Relaxed structures from a DFT study of an O vacancy near the interface of Al2O3 on 4H-SiC(0001)

They can include metastable forms and reference structures, such as a clean host or a free molecule. Learned potentials proposed many of the starting structures, and made any amorphous part.

A periodic cell (Al50C75H4O80Si75, charge +2), relaxed in HSE06:
284
Lattice="11.0974 0 0 -0.4268 11.0892 0 0.2194 0.2714 24.2736" pbc="T T T"
C 8.152 0.801 0.105
C 10.322 3.13 0.231
C 7.272 3.748 0.199
C 4.202 4.527 0.239
C 6.454 6.672 0.197
C 0.438 8.238 0.192
C 5.573 9.64 0.205
C 0.034 0.119 0.283
C 5.148 1.549 0.292
C 2.219 2.385 0.346
C 3.439 7.572 0.332
C 8.652 8.915 0.276
C 2.543 10.532 0.27
C 9.447 5.992 0.426
C 1.316 5.279 0.469
Si 6.461 0.288 0.803
Si 8.584 2.538 0.783
Si 5.556 3.304 0.828
Si 4.725 6.242 0.828
Si 6.875 8.413 0.814
Si 0.454 1.873 0.868
Si 7.704 5.46 0.889
Si 1.711 7.067 0.905
Si 3.916 9.261 0.943
Si 0.847 9.936 0.898
Si 8.981 10.695 0.857
Si 3.478 1.117 0.973
Si 9.901 7.72 0.996
Si 2.621 4.074 1.138
Si 10.699 4.769 1.081
C 6.459 0.327 2.724
C 8.595 2.545 2.715
C 5.583 3.3 2.745
C 4.733 6.261 2.747
C 6.896 8.455 2.73
C 3.466 1.088 2.825
C 0.492 1.833 2.771
C 7.721 5.49 2.78
C 1.754 7.006 2.801
C 9.883 7.727 2.847
C 3.882 9.249 2.808
C 0.908 9.951 2.783
C 9.016 10.689 2.754
C 2.613 4.039 2.938
C 10.719 4.772 2.903
Si 1.754 0.585 3.425
Si 9.865 1.326 3.388
Si 6.884 2.059 3.36
Si 8.988 4.259 3.432
Si 6.012 5.019 3.403
Si 8.156 7.222 3.411
Si 5.18 7.982 3.388
Si 2.183 8.729 3.436
Si 10.294 9.464 3.424
Si 7.309 10.187 3.378
Si 4.34 10.948 3.429
Si 3.918 2.802 3.474
Si 0.897 3.529 3.497
Si 3.047 5.795 3.457
Si 0.061 6.51 3.479
C 1.766 0.578 5.315
C 9.874 1.325 5.291
C 6.885 2.06 5.273
C 9.008 4.271 5.318
C 6.022 5.017 5.304
C 3.047 5.769 5.34
C 0.064 6.498 5.348
C 8.164 7.228 5.304
C 5.176 7.973 5.295
C 2.19 8.714 5.323
C 10.306 9.46 5.312
C 7.314 10.187 5.279
C 4.33 10.934 5.314
C 3.91 2.794 5.351
C 0.912 3.53 5.363
Si 6.466 0.335 5.912
Si 0.483 1.799 5.945
Si 8.584 2.55 5.923
Si 5.621 3.292 5.944
Si 7.731 5.507 5.936
Si 4.756 6.249 5.949
Si 9.871 7.733 5.936
Si 6.886 8.464 5.915
Si 3.899 9.206 5.937
Si 0.916 9.943 5.948
Si 9.02 10.687 5.914
Si 3.476 1.065 5.953
Si 2.629 4.034 5.963
Si 10.721 4.769 5.95
Si 1.767 6.992 5.964
C 6.466 0.329 7.797
C 3.479 1.06 7.84
C 0.495 1.793 7.824
C 8.589 2.552 7.815
C 5.628 3.29 7.838
C 10.729 4.768 7.828
C 7.742 5.511 7.826
C 4.758 6.237 7.845
C 1.768 6.977 7.844
C 9.877 7.732 7.818
C 6.888 8.46 7.802
C 3.897 9.197 7.833
C 0.928 9.928 7.839
C 9.03 10.681 7.802
C 2.635 4.028 7.851
Si 8.172 0.817 8.416
Si 5.194 1.563 8.449
Si 10.308 3.032 8.419
Si 9.449 6.01 8.45
Si 8.591 8.959 8.43
Si 5.612 9.691 8.423
Si 10.745 11.152 8.446
Si 2.204 2.298 8.455
Si 7.325 3.799 8.482
Si 4.349 4.505 8.492
Si 1.34 5.251 8.465
Si 6.466 6.74 8.457
Si 3.474 7.468 8.466
Si 0.487 8.203 8.466
Si 2.626 10.432 8.495
C 8.175 0.811 10.3
C 5.205 1.558 10.329
C 2.214 2.298 10.348
C 10.317 3.022 10.29
C 9.462 6.022 10.328
C 8.587 8.963 10.324
C 5.61 9.686 10.309
C 10.761 11.13 10.341
C 7.349 3.817 10.418
C 4.36 4.479 10.424
C 1.334 5.231 10.37
C 6.464 6.746 10.355
C 3.462 7.453 10.36
C 0.491 8.182 10.368
C 2.634 10.433 10.435
Si 6.466 0.322 10.902
Si 0.499 1.788 10.885
Si 8.628 2.528 10.852
Si 2.62 4.018 10.946
Si 10.698 4.75 10.941
Si 6.88 8.471 10.914
Si 9.035 10.683 10.913
Si 3.511 1.101 11.009
Si 5.667 3.233 11.048
Si 7.781 5.586 11.032
Si 4.763 6.235 10.973
Si 1.761 6.938 10.974
Si 9.864 7.737 10.956
Si 3.92 9.168 10.959
Si 0.927 9.884 11.005
H 0.476 1.772 12.373
O 6.451 0.234 12.547
O 8.673 2.403 12.522
O 10.565 4.686 12.536
H 4.745 6.237 12.468
O 3.532 1.343 12.622
O 7.889 5.893 12.642
O 9.703 7.921 12.609
O 6.815 8.532 12.623
O 4.089 9.094 12.594
O 9.135 10.73 12.555
O 5.804 3.015 12.694
O 2.617 4.049 12.653
O 1.818 6.857 12.651
O 0.874 9.62 12.661
Al 5.586 9.765 13.241
Al 8.102 7.49 13.54
Al 7.206 2.381 13.569
Al 9.685 1.022 13.745
Al 3.299 2.683 13.692
Al 10.209 9.393 13.712
Al 9.49 4.109 13.755
Al 1.898 8.367 13.791
Al 2.462 5.398 13.914
O 10.361 2.614 14.29
O 10.603 11.086 14.421
O 7.828 3.78 14.504
O 8.019 1.026 14.56
O 8.678 8.942 14.601
O 2.628 9.87 14.627
O 2.075 1.757 14.744
O 2.861 6.954 14.76
O 0.375 8.494 14.832
Al 1.243 11.034 14.808
O 3.754 3.991 14.851
O 1.179 4.579 14.972
O 5.469 10.081 15.003
O 9.682 5.349 15.081
Al 0.731 2.831 15.175
O 7.537 6.882 15.183
Al 7.766 5.176 15.603
Al 6.736 11.178 15.762
Al 0.074 5.598 15.928
Al 3.919 9.499 15.883
Al 8.189 8.366 16.214
Al 4.326 4.188 16.516
O 6.115 4.353 16.539
Al 2.97 7.076 16.52
O 0.792 10.661 16.577
O 6.399 1.48 16.678
O 4.636 7.87 16.706
Al 0.497 8.56 16.66
O 0.099 2.378 16.767
O 1.098 6.777 16.781
O 2.418 8.779 16.927
O 7.481 10.025 16.891
O 3.674 10.9 16.952
O 9.778 8.366 17.101
O 8.485 4.75 17.269
O 3.206 5.427 17.273
Al 7.119 3.121 17.419
Al 4.937 1.176 17.542
Al 0.477 0.874 17.579
O 4.106 2.738 17.617
O -0.016 4.832 17.552
O 8.639 2.297 17.743
Al 9.978 3.455 17.679
O 7.379 7.368 17.69
Al 2.129 10.444 17.827
Al 5.659 7.605 18.138
Al 1.594 5.344 18.238
O 2.068 1.098 18.349
Al 8.588 6.234 18.33
O 0.608 8.945 18.578
O 9.95 11.287 18.625
Al 7.268 10.119 18.667
Al 9.983 8.755 18.91
O 5.746 9.26 18.877
Al 3.063 2.399 19.049
O 1.907 3.736 19.096
O 5.133 0.691 19.243
O 6.417 3.255 19.179
Al 9.267 1.381 19.302
O 7.634 0.641 19.425
O 10.31 2.87 19.373
O 5.471 6.181 19.364
O 9.818 7.002 19.361
O 2.607 10.089 19.474
O 1.567 6.51 19.606
O 8.421 9.246 19.627
O 3.713 8.03 19.743
Al 1.925 8.362 19.674
Al 4.331 9.932 19.712
O 8.159 5.323 19.764
Al 6.517 4.873 19.935
Al 6.355 1.701 20.081
Al 0.704 3.036 20.194
O 3.658 2.258 20.716
Al 4.46 6.837 20.725
Al 9.345 6.159 20.925
O 1.145 1.49 21.011
O 10.381 9.569 21.131
O 9.487 1.017 21.194
O 0.636 4.342 21.31
Al 1.403 6.016 21.323
Al 11.02 0.247 21.51
O 3.294 5.702 21.497
O 1.636 8.531 21.501
Al 8.548 9.108 21.455
O 4.412 10.057 21.473
O 7.095 2.177 21.704
O 6.438 5.006 21.738
O 8.223 7.319 21.668
O 5.649 7.698 21.739
O 10.89 6.736 21.842
O 7.175 10.197 21.945
Al 2.687 1.519 21.966
O 9.168 4.614 22.041
Al 2.918 9.463 22.272
Al 8.159 0.798 22.382
Al 7.585 3.825 22.508
Al 6.816 6.661 22.52
Al -0.003 8.477 22.507
Al 5.649 9.375 22.548
Al 10.771 4.36 22.798
Al 3.291 4.611 22.897
O 2.619 11.075 23.001
O 0.374 0.355 23.144
O 2.704 2.855 23.148
O 3.715 8.251 23.218
O 9.311 9.084 23.159
O 1.535 5.273 23.281
H 5.31 1.814 23.47
H 9.696 6.339 23.612

A periodic cell (Al50C75H4O80Si75, charge +1, net moment 1 μB), relaxed in HSE06:
284
Lattice="11.0974 0 0 -0.4268 11.0892 0 0.2194 0.2714 24.2736" pbc="T T T"
C 8.168 0.781 0.126
C 10.316 3.065 0.224
C 7.304 3.728 0.217
C 4.273 4.421 0.185
C 6.478 6.638 0.23
C 0.43 8.187 0.22
C 8.674 8.895 0.25
C 5.581 9.61 0.188
C 0.047 0.072 0.291
C 5.165 1.499 0.323
C 3.421 7.497 0.274
C 2.578 10.462 0.278
C 2.207 2.32 0.378
C 1.282 5.216 0.371
C 9.452 5.959 0.433
Si 6.477 0.247 0.813
Si 8.597 2.503 0.798
Si 4.731 6.173 0.774
Si 6.888 8.382 0.798
Si 0.451 1.822 0.886
Si 5.599 3.251 0.852
Si 7.722 5.429 0.911
Si 1.698 6.993 0.874
Si 3.914 9.19 0.906
Si 0.866 9.881 0.891
Si 8.992 10.663 0.86
Si 3.482 1.053 0.991
Si 2.628 4.037 1.01
Si 9.905 7.68 0.996
Si 10.698 4.72 1.06
C 6.464 0.274 2.732
C 8.594 2.499 2.73
C 4.732 6.202 2.712
C 6.902 8.415 2.719
C 3.469 1.036 2.834
C 0.486 1.781 2.782
C 5.598 3.247 2.758
C 7.727 5.447 2.796
C 1.748 6.944 2.779
C 9.876 7.684 2.848
C 3.886 9.181 2.781
C 0.91 9.903 2.78
C 9.016 10.644 2.759
C 2.614 4.003 2.856
C 10.714 4.718 2.89
Si 1.752 0.535 3.421
Si 9.864 1.28 3.396
Si 6.888 2.005 3.371
Si 3.91 2.766 3.441
Si 8.992 4.21 3.436
Si 6.013 4.972 3.395
Si 3.045 5.736 3.422
Si 8.155 7.179 3.412
Si 5.182 7.923 3.363
Si 2.183 8.668 3.412
Si 10.295 9.419 3.419
Si 7.311 10.138 3.382
Si 4.34 10.886 3.417
Si 0.908 3.488 3.465
Si 0.057 6.456 3.462
C 1.762 0.529 5.31
C 9.869 1.276 5.298
C 6.881 2.003 5.284
C 3.905 2.75 5.325
C 0.916 3.484 5.341
C 9.007 4.218 5.323
C 6.02 4.967 5.297
C 3.047 5.715 5.317
C 0.059 6.448 5.336
C 8.158 7.182 5.304
C 5.177 7.917 5.278
C 2.189 8.661 5.304
C 10.299 9.414 5.307
C 7.308 10.134 5.284
C 4.326 10.878 5.305
Si 6.458 0.277 5.918
Si 3.473 1.02 5.93
Si 0.483 1.756 5.934
Si 8.579 2.495 5.93
Si 5.614 3.242 5.931
Si 2.627 3.984 5.945
Si 10.722 4.718 5.939
Si 7.729 5.457 5.929
Si 4.753 6.198 5.936
Si 1.766 6.939 5.943
Si 9.868 7.685 5.926
Si 6.879 8.411 5.92
Si 3.899 9.149 5.921
Si 0.911 9.891 5.929
Si 9.012 10.638 5.917
C 6.447 0.266 7.808
C 3.475 1.018 7.82
C 0.49 1.75 7.817
C 8.576 2.493 7.825
C 5.619 3.239 7.827
C 2.632 3.973 7.837
C 10.729 4.716 7.819
C 7.742 5.458 7.815
C 4.757 6.186 7.836
C 1.768 6.926 7.826
C 9.872 7.684 7.805
C 6.877 8.404 7.811
C 3.893 9.143 7.819
C 0.917 9.88 7.817
C 9.011 10.634 7.803
Si 8.142 0.757 8.436
Si 5.185 1.513 8.444
Si 2.2 2.247 8.449
Si 10.297 2.983 8.417
Si 1.345 5.2 8.447
Si 9.449 5.965 8.437
Si 0.482 8.153 8.446
Si 8.583 8.906 8.435
Si 10.728 11.107 8.424
Si 7.314 3.751 8.469
Si 4.342 4.457 8.479
Si 6.469 6.678 8.466
Si 3.473 7.417 8.454
Si 5.599 9.626 8.453
Si 2.62 10.385 8.45
C 8.114 0.749 10.335
C 5.184 1.514 10.329
C 10.293 2.976 10.292
C 1.352 5.181 10.344
C 9.474 5.984 10.31
C 0.493 8.141 10.346
C 8.577 8.913 10.316
C 10.731 11.093 10.307
C 2.203 2.245 10.37
C 7.328 3.768 10.396
C 4.348 4.433 10.406
C 6.48 6.662 10.361
C 3.463 7.399 10.352
C 5.583 9.6 10.354
C 2.619 10.394 10.364
Si 8.585 2.479 10.836
Si 0.47 1.737 10.881
Si 10.721 4.717 10.911
Si 3.873 9.114 10.946
Si 0.91 9.863 10.939
Si 9.002 10.634 10.893
Si 6.393 0.23 10.983
Si 3.497 1.036 10.96
Si 5.646 3.2 11.03
Si 2.621 3.968 10.959
Si 7.817 5.513 11.035
Si 4.773 6.181 10.967
Si 1.759 6.89 10.956
Si 9.867 7.709 10.958
Si 6.881 8.387 10.991
H 0.45 1.702 12.363
O 8.562 2.427 12.498
O 10.689 4.71 12.5
H 4.728 6.183 12.462
O 9.098 10.748 12.531
O 6.116 0.167 12.594
O 1.829 6.846 12.627
O 9.763 7.92 12.616
O 6.923 8.261 12.592
O 3.693 9.173 12.613
O 0.885 9.691 12.592
O 3.605 1.109 12.677
O 5.728 3.035 12.706
O 2.654 3.958 12.655
O 8.102 5.678 12.672
Al 4.203 10.739 13.437
Al 7.176 2.559 13.638
Al 9.442 4.318 13.643
Al 8.153 7.476 13.557
Al 2.023 8.477 13.641
Al 9.607 1.139 13.665
Al 10.163 9.504 13.654
Al 3.437 2.674 13.768
Al 2.504 5.422 13.913
O 10.299 2.735 14.142
O 10.496 11.221 14.374
O 7.958 1.125 14.521
O 7.838 3.888 14.582
O 8.72 8.968 14.607
O 2.737 10.159 14.599
O 2.037 1.785 14.713
O 2.859 7.07 14.723
O 3.826 4.247 14.757
O 0.497 8.899 14.786
Al 1.077 10.999 14.846
O 1.232 4.588 14.982
O 9.793 5.41 15.036
Al 0.652 2.864 15.064
O 7.614 6.901 15.224
O 5.076 10.689 15.161
Al 7.126 0.208 15.727
Al 7.976 5.244 15.722
Al 0.139 5.556 16.012
Al 3.802 9.665 16.105
Al 4.675 1.352 16.212
Al 8.149 8.457 16.209
Al 4.402 4.395 16.421
Al 2.826 7.199 16.48
O 10.983 2.43 16.635
O 0.964 6.956 16.622
Al 0.366 8.673 16.617
O 0.609 10.773 16.612
O 6.37 1.549 16.715
O 6.196 4.438 16.724
O 4.525 8.058 16.799
O 2.299 8.923 16.854
O 7.332 10.102 16.851
O 4.032 2.773 17.139
O 9.696 8.528 17.149
O 3.454 11.14 17.086
O 8.892 5.123 17.299
O 3.235 5.566 17.26
Al 0.232 1.003 17.604
O 0.339 4.751 17.649
Al 6.838 3.03 17.669
O 7.286 7.507 17.695
Al 10.036 3.609 17.758
Al 1.895 10.47 17.896
O 8.52 2.674 18.065
Al 5.617 7.81 18.199
O 1.838 1.131 18.418
Al 1.881 5.189 18.436
Al 8.632 6.535 18.36
O 9.643 11.248 18.525
Al 3.285 2.129 18.604
O 0.577 9.114 18.613
Al 7.113 10.334 18.663
O 5.53 9.512 18.87
Al 9.89 9.128 18.992
O 10.641 2.615 19.204
O 2.374 3.576 19.209
O 6.151 3.498 19.343
Al 9.13 1.479 19.386
O 9.816 7.282 19.418
O 2.679 10.022 19.382
O 7.362 0.843 19.487
O 4.609 1.202 19.485
O 5.354 6.492 19.51
O 8.171 9.329 19.6
O 8.129 5.542 19.744
O 1.685 6.456 19.69
Al 4.299 10.478 19.695
Al 6.471 5.152 19.949
Al 1.767 8.437 19.853
Al 1.008 2.845 20.121
Al 5.901 2.091 20.456
O 3.373 8.144 20.609
Al 9.426 6.311 20.921
O 10.191 9.732 20.928
O 1.504 1.383 21.064
Al 4.417 6.909 21.076
O 9.601 1.183 21.188
O 0.663 4.19 21.188
Al 1.498 5.818 21.439
Al 8.512 9.202 21.406
Al 11.135 0.28 21.501
O 1.352 9.083 21.536
O 4.506 10.33 21.452
O 4.406 2.571 21.604
O 3.415 5.48 21.607
O 11.013 6.845 21.738
O 8.269 7.414 21.699
O 7.196 2.351 21.776
O 6.447 5.161 21.777
O 5.725 7.886 21.863
O 9.237 4.707 22.009
O 7.262 10.375 21.961
Al 2.977 1.446 22.145
Al 3.016 9.332 22.056
Al 8.252 0.955 22.385
Al 7.651 3.967 22.524
Al 5.752 9.603 22.498
Al 3.929 4.073 22.63
Al 6.885 6.795 22.576
Al -0.008 8.513 22.559
Al 10.828 4.222 22.742
O 2.745 10.96 23.049
O 3.521 8.041 23.135
O 9.361 9.135 23.12
O 0.36 0.328 23.151
O 2.607 2.815 23.198
O 1.222 5.259 23.229
H 5.36 1.765 23.502
H 9.718 6.279 23.619

A periodic cell (Al50C75H4O80Si75), relaxed in HSE06:
284
Lattice="11.0974 0 0 -0.4268 11.0892 0 0.2194 0.2714 24.2736" pbc="T T T"
C 8.164 0.785 0.125
C 10.313 3.07 0.224
C 7.301 3.733 0.216
C 4.27 4.426 0.184
C 6.474 6.642 0.228
C 0.424 8.196 0.209
C 5.575 9.614 0.187
C 0.043 0.078 0.288
C 5.162 1.504 0.323
C 3.416 7.505 0.275
C 8.666 8.899 0.255
C 2.575 10.469 0.273
C 2.203 2.325 0.374
C 1.278 5.223 0.37
C 9.448 5.964 0.432
Si 6.473 0.252 0.811
Si 8.595 2.508 0.795
Si 5.596 3.256 0.85
Si 4.727 6.178 0.771
Si 6.883 8.387 0.797
Si 0.448 1.827 0.885
Si 7.719 5.434 0.908
Si 1.691 7.002 0.869
Si 3.909 9.197 0.905
Si 0.862 9.886 0.886
Si 8.988 10.668 0.859
Si 3.478 1.059 0.988
Si 2.624 4.042 1.007
Si 9.902 7.686 0.991
Si 10.695 4.726 1.058
C 6.461 0.28 2.731
C 8.591 2.505 2.729
C 4.728 6.208 2.71
C 6.898 8.421 2.718
C 3.465 1.042 2.833
C 0.483 1.787 2.781
C 5.595 3.253 2.756
C 7.724 5.454 2.794
C 1.743 6.951 2.777
C 9.873 7.69 2.846
C 3.882 9.189 2.78
C 0.906 9.909 2.778
C 9.013 10.651 2.759
C 2.61 4.009 2.853
C 10.711 4.724 2.889
Si 1.748 0.541 3.421
Si 9.861 1.286 3.397
Si 6.885 2.011 3.37
Si 3.906 2.772 3.44
Si 8.989 4.217 3.436
Si 6.01 4.979 3.393
Si 3.04 5.743 3.42
Si 8.152 7.186 3.41
Si 5.178 7.93 3.362
Si 2.179 8.674 3.412
Si 10.292 9.424 3.419
Si 7.308 10.144 3.381
Si 4.336 10.894 3.417
Si 0.904 3.494 3.465
Si 0.054 6.462 3.463
C 1.757 0.536 5.309
C 9.866 1.283 5.298
C 6.879 2.011 5.28
C 3.9 2.758 5.323
C 0.911 3.49 5.341
C 9.004 4.225 5.323
C 6.017 4.976 5.293
C 3.042 5.722 5.314
C 0.055 6.453 5.338
C 8.155 7.189 5.303
C 5.173 7.926 5.274
C 2.185 8.667 5.305
C 10.295 9.42 5.306
C 7.306 10.142 5.281
C 4.323 10.886 5.303
Si 6.456 0.284 5.917
Si 3.468 1.028 5.931
Si 0.479 1.763 5.939
Si 8.576 2.503 5.932
Si 5.611 3.25 5.928
Si 2.622 3.992 5.946
Si 10.719 4.724 5.947
Si 7.726 5.464 5.929
Si 4.749 6.207 5.933
Si 1.762 6.944 5.947
Si 9.864 7.691 5.928
Si 6.875 8.42 5.92
Si 3.896 9.157 5.923
Si 0.907 9.897 5.932
Si 9.009 10.645 5.919
C 6.446 0.277 7.803
C 3.469 1.025 7.816
C 0.486 1.758 7.822
C 8.573 2.502 7.824
C 5.615 3.249 7.819
C 2.626 3.982 7.834
C 10.726 4.72 7.828
C 7.739 5.465 7.814
C 4.753 6.199 7.826
C 1.764 6.93 7.83
C 9.867 7.689 7.805
C 6.874 8.415 7.807
C 3.891 9.153 7.816
C 0.912 9.885 7.815
C 9.009 10.641 7.803
Si 8.141 0.767 8.439
Si 5.181 1.521 8.437
Si 10.291 2.987 8.432
Si 9.445 5.969 8.444
Si 8.58 8.914 8.438
Si 10.726 11.113 8.432
Si 2.198 2.257 8.458
Si 7.311 3.759 8.47
Si 4.336 4.47 8.466
Si 1.342 5.204 8.466
Si 6.465 6.689 8.461
Si 3.47 7.427 8.456
Si 0.478 8.158 8.452
Si 5.598 9.639 8.457
Si 2.614 10.392 8.452
C 8.117 0.76 10.332
C 5.18 1.527 10.313
C 10.284 2.974 10.308
C 9.467 5.984 10.315
C 6.475 6.678 10.347
C 3.462 7.414 10.349
C 0.488 8.141 10.345
C 8.576 8.92 10.315
C 10.73 11.097 10.312
C 2.204 2.256 10.37
C 7.321 3.775 10.399
C 4.343 4.454 10.376
C 1.348 5.181 10.369
C 5.585 9.623 10.357
C 2.612 10.398 10.355
Si 0.476 1.741 10.898
Si 8.573 2.483 10.868
Si 10.708 4.715 10.931
Si 0.907 9.861 10.948
Si 9.001 10.64 10.902
Si 6.4 0.256 10.982
Si 3.492 1.036 10.966
Si 5.627 3.222 10.982
Si 2.636 3.972 10.988
Si 7.802 5.526 11.041
Si 4.771 6.198 10.957
Si 1.76 6.898 10.97
Si 9.862 7.709 10.961
Si 6.878 8.4 10.993
Si 3.875 9.134 10.951
H 0.475 1.698 12.374
H 4.743 6.19 12.447
O 8.496 2.423 12.528
O 10.633 4.681 12.516
O 9.083 10.738 12.534
O 6.154 0.261 12.6
O 3.63 1.105 12.644
O 1.842 6.857 12.631
O 9.751 7.9 12.612
O 6.916 8.267 12.589
O 3.729 9.207 12.602
O 0.876 9.67 12.592
O 5.636 3.083 12.692
O 2.789 3.971 12.667
O 8.044 5.698 12.67
Al 4.224 10.771 13.457
Al 8.128 7.446 13.559
Al 9.591 1.07 13.723
Al 7.089 2.458 13.69
Al 3.977 2.787 13.699
Al 9.427 4.205 13.678
Al 2.009 8.478 13.675
Al 10.171 9.449 13.679
Al 2.571 5.412 13.94
O 10.32 2.661 14.141
O 10.478 11.138 14.398
O 7.956 1.068 14.566
O 7.804 3.832 14.579
O 8.705 8.927 14.607
O 2.705 10.131 14.583
O 3.955 4.421 14.745
O 2.864 7.088 14.732
O 0.471 8.796 14.782
O 1.989 1.687 14.859
Al 1.085 11.049 14.866
O 1.273 4.564 14.977
Al 0.692 2.826 15.069
O 9.796 5.305 15.061
O 5.141 10.473 15.093
O 7.625 6.854 15.236
Al 7.954 5.186 15.742
Al 6.636 11.241 15.745
Al 4.609 1.5 16.035
Al 0.165 5.525 15.999
Al 3.815 9.674 16.067
Al 8.144 8.429 16.213
Al 4.446 4.45 16.431
Al 2.841 7.206 16.487
O 10.949 2.418 16.643
O 0.98 6.931 16.644
Al 0.371 8.655 16.614
O 0.576 10.705 16.619
O 6.315 1.489 16.734
O 6.247 4.437 16.741
O 4.525 8.05 16.821
O 2.311 8.927 16.848
O 7.341 10.078 16.871
O 3.448 11.203 16.978
O 4.051 2.847 17.149
O 9.694 8.498 17.154
O 8.896 5.106 17.318
O 3.256 5.585 17.28
Al 0.227 0.969 17.563
O 0.349 4.729 17.644
Al 6.813 2.966 17.655
O 7.286 7.49 17.708
Al 10.025 3.6 17.753
Al 1.933 10.492 17.838
O 8.504 2.649 18.055
Al 5.62 7.809 18.2
O 1.835 1.133 18.381
Al 1.885 5.189 18.422
Al 8.635 6.517 18.359
O 9.651 11.255 18.54
Al 3.291 2.13 18.557
O 0.575 9.087 18.622
Al 7.121 10.332 18.666
O 5.544 9.505 18.89
Al 9.896 9.096 18.98
O 10.605 2.652 19.239
O 2.373 3.57 19.204
O 6.152 3.482 19.343
O 2.698 10.019 19.333
Al 9.131 1.487 19.382
O 9.812 7.267 19.426
O 7.357 0.838 19.51
O 4.596 1.201 19.484
O 5.358 6.481 19.511
O 8.188 9.333 19.608
O 1.693 6.452 19.692
Al 4.306 10.483 19.682
O 8.127 5.537 19.758
Al 1.78 8.444 19.829
Al 6.472 5.134 19.938
Al 1.004 2.85 20.104
Al 5.904 2.077 20.445
O 3.381 8.151 20.603
Al 9.422 6.306 20.924
O 10.2 9.712 20.965
O 1.499 1.383 21.053
Al 4.418 6.904 21.055
O 9.597 1.17 21.194
O 0.675 4.187 21.195
Al 1.496 5.821 21.429
Al 8.508 9.2 21.409
O 4.502 10.335 21.447
Al 11.135 0.281 21.496
O 1.365 9.092 21.52
O 4.409 2.569 21.61
O 3.417 5.485 21.611
O 11.011 6.849 21.739
O 8.268 7.412 21.708
O 7.194 2.348 21.782
O 6.444 5.154 21.776
O 5.718 7.881 21.862
O 9.239 4.704 22.016
Al 3.02 9.335 22.048
O 7.255 10.369 21.966
Al 2.974 1.451 22.13
Al 8.246 0.951 22.38
Al 7.65 3.964 22.519
Al -0.016 8.536 22.528
Al 5.743 9.599 22.494
Al 3.93 4.073 22.623
Al 6.878 6.79 22.57
Al 10.833 4.221 22.738
O 2.746 10.968 23.047
O 0.364 0.334 23.149
O 3.521 8.058 23.139
O 9.348 9.141 23.13
O 2.604 2.816 23.195
O 1.221 5.264 23.23
H 5.356 1.771 23.503
H 9.72 6.283 23.618
